Relaxed structures: P63/mmc Ti2GaN(10-11) on I-42m Cu2CdSiTe4(001)

3 cells of Ti2GaN(10-11) on 3 of Cu2CdSiTe4(001), with [1-210] along [110]; the film is strained by −3.6% and −3.8% in the plane and +2.2% along its normal. The learned potential PET-MAD placed the film on the substrate, for up to three pairs of terminations. DFT then relaxed up to 6 Å on each side of the interface, with the rest of the substrate held and the rest of the film rigid, and the same atoms of each slab alone.

The strained slab of P63/mmc Ti2GaN(10-11) alone (30 Ga, 30 N and 60 Ti atoms), relaxed in r2SCAN+rVV10:
120
Lattice="6.1193 6.1193 0 -12.2386 6.1193 0 0 0 25.6" pbc="T T F"
Ga -8.346 5.029 6.524
Ga -6.307 7.069 6.524
Ga -4.267 9.109 6.524
Ti -10.929 5.572 7.053
Ti -8.889 7.611 7.053
Ti -6.85 9.651 7.053
Ti -3.282 4.046 7.442
Ti -1.242 6.085 7.442
Ti 0.797 8.125 7.442
N -10.819 7.503 7.517
N -8.78 9.543 7.516
N -6.74 11.583 7.517
Ti -5.95 4.67 7.783
Ti -3.911 6.71 7.783
Ti -1.871 8.75 7.783
Ti -0.435 1.2 8.28
Ti 1.605 3.24 8.28
Ti 3.644 5.28 8.28
Ga -3.009 1.732 8.742
Ga -0.97 3.772 8.742
Ga 1.07 5.811 8.742
N -4.29 5.052 8.894
N -2.25 7.092 8.894
N -0.211 9.131 8.894
Ga -7.617 6.338 9.051
Ga -5.577 8.378 9.051
Ga -3.537 10.418 9.051
Ti -10.2 6.886 9.545
Ti -8.16 8.926 9.545
Ti -6.121 10.965 9.545
Ti -4.662 3.387 10.002
Ti -2.623 5.426 10.002
Ti -0.583 7.466 10.002
N 0.11 0.653 10.201
N 2.15 2.693 10.201
N 4.189 4.733 10.201
Ti -7.344 4.025 10.391
Ti -5.304 6.064 10.391
Ti -3.264 8.104 10.391
Ti 0.233 2.569 10.872
Ti 2.272 4.609 10.872
Ti 4.312 6.649 10.872
Ga -2.334 3.099 11.324
Ga -0.294 5.139 11.324
Ga 1.746 7.179 11.325
N -5.667 4.393 11.508
N -3.627 6.432 11.508
N -1.588 8.472 11.508
Ga -8.997 5.681 11.652
Ga -6.957 7.721 11.652
Ga -4.918 9.761 11.652
Ti -11.566 6.208 12.133
Ti -9.526 8.248 12.133
Ti -7.486 10.287 12.133
Ti -3.983 4.756 12.607
Ti -1.944 6.796 12.607
Ti 0.096 8.835 12.607
N 0.782 2.021 12.805
N 2.821 4.061 12.805
N 4.861 6.1 12.805
Ti -6.686 5.399 13.006
Ti -4.646 7.439 13.006
Ti -2.607 9.479 13.006
Ti -1.138 1.89 13.453
Ti 0.902 3.929 13.453
Ti 2.942 5.969 13.453
Ga -3.699 2.424 13.923
Ga -1.659 4.464 13.923
Ga 0.381 6.504 13.923
N -7.033 3.712 14.104
N -4.993 5.752 14.104
N -2.953 7.791 14.104
Ga -8.338 7.062 14.323
Ga -6.298 9.101 14.323
Ga -4.259 11.141 14.323
Ti 1.335 1.467 14.711
Ti 3.375 3.507 14.711
Ti 5.414 5.546 14.711
Ti -5.353 4.072 15.221
Ti -3.313 6.112 15.221
Ti -1.273 8.152 15.221
N -0.575 1.336 15.381
N 1.465 3.375 15.381
N 3.504 5.415 15.381
Ti -8.037 4.718 15.575
Ti -5.997 6.757 15.575
Ti -3.957 8.797 15.575
Ti -0.46 3.258 16.033
Ti 1.58 5.297 16.033
Ti 3.62 7.337 16.033
Ga -3.038 3.791 16.538
Ga -0.998 5.831 16.538
Ga 1.042 7.871 16.538
N -6.386 5.109 16.721
N -4.346 7.148 16.721
N -2.307 9.188 16.721
Ga -9.713 6.401 16.828
Ga -7.673 8.441 16.828
Ga -5.633 10.481 16.828
Ti -0.025 0.786 17.289
Ti 2.015 2.826 17.289
Ti 4.054 4.866 17.289
Ti -6.764 3.447 17.865
Ti -4.724 5.487 17.865
Ti -2.685 7.526 17.865
N 0.159 2.644 18.046
N 2.198 4.683 18.046
N 4.238 6.723 18.046
Ti -7.405 6.128 18.225
Ti -5.365 8.168 18.225
Ti -3.325 10.208 18.225
Ti -1.764 2.526 18.528
Ti 0.276 4.566 18.528
Ti 2.315 6.606 18.528
Ga -4.335 3.061 18.984
N -7.842 4.527 19.044
Ga -2.295 5.101 18.984
N -5.802 6.567 19.044
Ga -0.256 7.14 18.984
N -3.762 8.607 19.044

The interface (12 Cd, 24 Cu, 30 Ga, 30 N, 12 Si, 48 Te and 60 Ti atoms), relaxed in r2SCAN+rVV10:
216
Lattice="6.1193 6.1193 0 -12.2386 6.1193 0 0 0 50.4" pbc="T T F"
Te -1.181 1.543 7.37
Te -4.917 4.6 7.366
Te 1.202 4.6 7.366
Cu -9.184 6.152 7.362
Cu -3.065 6.152 7.362
Cu 3.054 6.151 7.362
Te -7.3 7.663 7.37
Te -1.181 7.663 7.37
Te -4.917 10.719 7.366
Cd -3.066 3.055 8.906
Cd 3.054 3.055 8.906
Cd -3.066 9.174 8.906
Si -0.002 0.001 9.002
Si -6.122 6.121 9.002
Si -0.002 6.121 9.002
Te -7.547 4.713 10.57
Te -1.428 4.713 10.57
Te 4.691 4.713 10.57
Te -10.816 7.525 10.576
Te -4.696 7.525 10.576
Te 1.423 7.525 10.576
Cu -6.119 3.06 11.924
Cu 0 3.06 11.924
Cu -9.179 6.119 11.924
Cu -3.06 6.119 11.924
Cu 3.06 6.119 11.924
Cu -6.119 9.179 11.924
Te -1.655 1.655 13.28
Te -4.465 4.465 13.28
Te 1.655 4.465 13.28
Te -7.774 7.774 13.28
Te -1.655 7.774 13.28
Te -4.465 10.584 13.28
Cd 0 0 14.871
Si -3.06 3.06 14.871
Si 3.06 3.06 14.871
Cd -6.119 6.119 14.871
Cd 0 6.119 14.871
Si -3.06 9.179 14.871
Te 1.655 1.655 16.462
Te -7.774 4.465 16.462
Te -1.655 4.465 16.462
Te 4.465 4.465 16.462
Te -4.465 7.774 16.462
Te 1.655 7.774 16.462
Cu -6.119 3.06 17.818
Cu 0 3.06 17.818
Cu -9.179 6.119 17.818
Cu -3.06 6.119 17.818
Cu 3.06 6.119 17.818
Cu -6.119 9.179 17.818
Te -1.405 1.405 19.174
Te -4.714 4.714 19.174
Te 1.405 4.714 19.174
Te -7.524 7.524 19.174
Te -1.405 7.524 19.174
Te -4.714 10.834 19.174
Si 0 0 20.765
Cd -3.06 3.06 20.765
Cd 3.06 3.06 20.765
Si -6.119 6.119 20.765
Si 0 6.119 20.765
Cd -3.06 9.179 20.765
Te 1.405 1.405 22.356
Te -7.524 4.714 22.356
Te -1.405 4.714 22.356
Te 4.714 4.714 22.356
Te -4.714 7.524 22.356
Te 1.405 7.524 22.356
Cu -6.119 3.06 23.712
Cu 0 3.06 23.712
Cu -9.179 6.119 23.712
Cu -3.06 6.119 23.712
Cu 3.06 6.119 23.712
Cu -6.119 9.179 23.712
Te -4.396 4.377 25.034
Te -1.603 7.741 25.021
Te -4.513 10.643 25.015
Te -1.587 1.591 25.09
Te 1.607 4.507 25.088
Te -7.819 7.84 25.052
Cd -5.979 6.211 26.472
Si -3.031 9.225 26.486
Si -3.074 2.915 26.688
Si 3.084 3.173 26.681
Cd -0.081 6.068 26.782
Cd -12 6.27 26.758
Te -7.895 4.743 27.946
Te -4.228 7.707 28.067
Te 4.426 4.764 28.216
Te -1.938 4.509 28.278
Te 1.63 7.694 28.299
Te 1.571 2.081 28.452
Cu -5.954 9.322 28.889
Cu -6.297 3.342 29.214
Cu -0.862 3.863 30.491
N -5.021 4.116 30.546
N -3.003 6.236 30.625
N -0.91 8.177 30.567
Ga -8.571 5.612 30.737
Ga -6.553 7.641 30.732
Ga -4.448 9.712 30.763
Ti -9.189 8.221 30.942
Ti -11.178 6.188 31.014
Ti -7.139 10.273 31
Ti -3.392 4.565 31.376
Ti -1.374 6.594 31.464
Ti 0.715 8.599 31.489
N 3.218 3.996 31.608
N 5.272 6.054 31.589
N 1.216 1.931 31.661
Ti -6.093 5.189 31.762
Ti -4.07 7.247 31.81
Ti -2.001 9.275 31.78
Ti 1.377 3.817 32.337
Ti -0.647 1.765 32.357
Ti 3.425 5.859 32.359
Ga -3.159 2.289 32.876
N -6.492 3.558 32.924
Ga -1.154 4.309 32.888
N -4.462 5.599 32.924
Ga 0.902 6.351 32.903
N -2.42 7.648 32.939
Ga -7.833 6.93 33.124
Ga -5.793 8.962 33.094
Ga -3.743 11.008 33.142
Ti -10.389 7.446 33.608
Ti -8.353 9.489 33.595
Ti -6.313 11.519 33.596
Ti -4.845 3.955 34.07
Ti -2.806 5.982 34.075
Ti -0.768 8.033 34.081
N -0.07 1.204 34.268
N 1.962 3.246 34.256
N 4.01 5.281 34.267
Ti -7.54 4.601 34.429
Ti -5.507 6.644 34.436
Ti -3.468 8.681 34.442
Ti -1.989 1.08 34.936
Ti 0.042 3.129 34.929
Ti 2.094 5.159 34.938
Ga -2.526 3.652 35.4
Ga -0.473 5.705 35.402
Ga 1.565 7.737 35.375
N -5.861 4.962 35.551
N -3.824 7.001 35.553
N -1.784 9.044 35.554
Ga -9.192 6.255 35.747
Ga -7.156 8.294 35.739
Ga -5.112 10.337 35.738
Ti 0.479 0.666 36.213
Ti 2.519 2.706 36.213
Ti 4.558 4.745 36.213
Ti -6.208 3.273 36.661
Ti -4.168 5.312 36.661
Ti -2.129 7.352 36.661
N 0.597 2.578 36.86
N 2.637 4.617 36.86
N 4.676 6.657 36.86
Ti -6.871 5.956 37.061
Ti -4.831 7.996 37.061
Ti -2.791 10.035 37.061
Ti -1.323 2.446 37.508
Ti 0.717 4.486 37.508
Ti 2.757 6.526 37.508
Ga -3.885 2.982 37.984
Ga -1.846 5.022 37.984
Ga 0.194 7.062 37.984
N -7.226 4.277 38.155
N -5.187 6.317 38.155
N -3.147 8.357 38.155
Ga -10.562 5.578 38.383
Ga -8.522 7.618 38.383
Ga -6.482 9.658 38.383
Ti 1.155 2.019 38.786
Ti 3.195 4.058 38.786
Ti 5.234 6.098 38.786
Ti -5.546 4.638 39.254
Ti -3.506 6.678 39.254
Ti -1.467 8.717 39.254
N -0.766 1.898 39.437
N 1.274 3.938 39.437
N 3.313 5.978 39.437
Ti -8.229 5.281 39.654
Ti -6.189 7.321 39.654
Ti -4.149 9.361 39.654
Ti -2.689 1.779 40.084
Ti -0.649 3.819 40.084
Ti 1.39 5.858 40.084
Ga -3.228 4.354 40.588
Ga -1.188 6.394 40.588
Ga 0.851 8.434 40.588
N -6.556 5.65 40.742
N -4.516 7.69 40.742
N -2.477 9.729 40.742
Ga -9.896 6.955 41.006
Ga -7.856 8.995 41.006
Ga -5.817 11.035 41.006
Ti -0.23 1.362 41.352
Ti 1.81 3.402 41.352
Ti 3.85 5.442 41.352
Ti -6.925 3.98 41.854
Ti -4.886 6.02 41.854
Ti -2.846 8.06 41.854
N -2.091 1.186 42.105
N -0.052 3.225 42.105
N 1.988 5.265 42.105
Ti -7.553 6.645 42.215
Ti -5.513 8.685 42.215
Ti -3.473 10.725 42.215
Ti -1.978 3.112 42.584
Ti 0.062 5.152 42.584
Ti 2.102 7.191 42.584
Ga -4.554 3.653 43.111
Ga -2.514 5.693 43.111
Ga -0.474 7.733 43.111

The strained slab of P63/mmc Ti2GaN(10-11) alone (30 Ga, 30 N and 60 Ti atoms), relaxed in r2SCAN+rVV10:
120
Lattice="6.1193 6.1193 0 -12.2386 6.1193 0 0 0 25.6" pbc="T T F"
N -5.009 4.141 6.524
N -2.969 6.18 6.524
N -0.929 8.22 6.524
Ga -8.567 5.658 6.596
Ga -6.527 7.697 6.596
Ga -4.487 9.737 6.596
Ti -11.143 6.195 7.065
Ti -9.104 8.235 7.065
Ti -7.064 10.274 7.065
Ti -3.414 4.585 7.394
Ti -1.374 6.625 7.394
Ti 0.666 8.664 7.394
N 1.209 2.003 7.538
N 3.249 4.043 7.538
N 5.288 6.082 7.538
Ti -6.098 5.228 7.67
Ti -4.058 7.268 7.67
Ti -2.019 9.308 7.67
Ti -0.637 1.81 8.299
Ti 1.402 3.849 8.299
Ti 3.442 5.889 8.299
Ga -3.171 2.301 8.806
N -6.506 3.598 8.844
Ga -1.132 4.341 8.806
N -4.467 5.638 8.844
Ga 0.908 6.381 8.806
N -2.427 7.678 8.844
Ga -7.798 6.929 9.038
Ga -5.759 8.969 9.038
Ga -3.719 11.008 9.038
Ti -10.377 7.472 9.548
Ti -8.337 9.511 9.548
Ti -6.298 11.551 9.548
Ti -4.845 3.979 10
Ti -2.805 6.018 10
Ti -0.766 8.058 10
N -0.064 1.237 10.21
N 1.976 3.277 10.21
N 4.016 5.316 10.21
Ti -7.53 4.619 10.37
Ti -5.49 6.659 10.37
Ti -3.45 8.699 10.37
Ti -1.981 1.113 10.871
Ti 0.059 3.152 10.871
Ti 2.099 5.192 10.871
Ga -2.509 3.683 11.307
Ga -0.469 5.723 11.307
Ga 1.57 7.762 11.307
N -5.851 4.984 11.487
N -3.811 7.023 11.487
N -1.771 9.063 11.487
Ga -9.179 6.273 11.665
Ga -7.139 8.313 11.665
Ga -5.1 10.353 11.665
Ti 0.491 0.689 12.145
Ti 2.53 2.728 12.145
Ti 4.57 4.768 12.145
Ti -6.196 3.296 12.594
Ti -4.157 5.335 12.594
Ti -2.117 7.375 12.594
N 0.609 2.6 12.793
N 2.648 4.64 12.793
N 4.688 6.68 12.793
Ti -6.859 5.979 12.993
Ti -4.819 8.018 12.993
Ti -2.78 10.058 12.993
Ti -1.311 2.469 13.441
Ti 0.729 4.509 13.441
Ti 2.768 6.549 13.441
Ga -3.874 3.005 13.916
Ga -1.834 5.045 13.916
Ga 0.206 7.084 13.916
N -7.215 4.3 14.087
N -5.175 6.34 14.087
N -3.135 8.379 14.087
Ga -10.55 5.601 14.316
Ga -8.51 7.641 14.316
Ga -6.47 9.681 14.316
Ti 1.167 2.041 14.718
Ti 3.206 4.081 14.718
Ti 5.246 6.121 14.718
Ti -5.534 4.661 15.187
Ti -3.495 6.7 15.187
Ti -1.455 8.74 15.187
N -0.754 1.921 15.369
N 1.285 3.961 15.369
N 3.325 6 15.369
Ti -8.217 5.304 15.586
Ti -6.177 7.344 15.586
Ti -4.137 9.384 15.586
Ti -2.677 1.802 16.016
Ti -0.638 3.841 16.016
Ti 1.402 5.881 16.016
Ga -3.216 4.377 16.521
Ga -1.177 6.417 16.521
Ga 0.863 8.457 16.521
N -6.544 5.673 16.674
N -4.505 7.713 16.674
N -2.465 9.752 16.674
Ga -9.884 6.978 16.938
Ga -7.845 9.018 16.938
Ga -5.805 11.058 16.938
Ti -0.218 1.385 17.284
Ti 1.822 3.425 17.284
Ti 3.862 5.464 17.284
Ti -6.914 4.003 17.786
Ti -4.874 6.043 17.786
Ti -2.834 8.082 17.786
N -2.08 1.208 18.037
N -0.04 3.248 18.037
N 2 5.288 18.037
Ti -7.541 6.668 18.147
Ti -5.502 8.708 18.147
Ti -3.462 10.747 18.147
Ti -1.966 3.135 18.517
Ti 0.074 5.174 18.517
Ti 2.113 7.214 18.517
Ga -4.542 3.676 19.044
Ga -2.502 5.716 19.044
Ga -0.462 7.755 19.044
